Relaxed surfaces of InPt2Sn2 (P63/mmc)

Miller indices refer to the conventional cell with roughly a = 4.3 Å, c = 13.2 Å. A slab's termination, or an adsorbate's site, needn't be the most stable one. Unless it was free, the lattice is the bulk crystal's, which may come from another functional.

A (0001) slab with H added as an adsorbate (HIn6Pt12Sn12), relaxed in RPBE with the first 21 atoms held:
31
Lattice="0 7.6853 0 -6.6557 3.8427 0 0 0 25.7619" pbc="T T F"
Sn -2.219 1.281 6.05
Sn -4.437 5.124 6.05
Sn 0 5.124 6.05
Pt -4.437 2.562 6.925
Pt 0 2.562 6.925
Pt -2.219 6.404 6.925
In 0 0 8.32
In -2.219 3.843 8.32
In -4.437 7.685 8.32
Pt -4.437 2.562 9.758
Pt 0 2.562 9.758
Pt -2.219 6.404 9.758
Sn -2.219 1.281 10.658
Sn -4.437 5.124 10.658
Sn 0 5.124 10.658
Sn -4.437 2.562 12.604
Sn 0 2.562 12.604
Sn -2.219 6.404 12.604
Pt -2.219 1.281 13.504
Pt -4.437 5.124 13.504
Pt 0 5.124 13.504
In -6.623 3.861 14.908
In -2.251 3.861 14.909
In -4.437 7.648 14.908
Pt -2.218 1.28 16.305
Pt 0 5.124 16.305
Pt -4.437 5.124 16.427
Sn -0.08 2.608 17.171
Sn -2.14 6.449 17.171
Sn -4.437 10.156 17.171
H -4.443 5.127 18.04
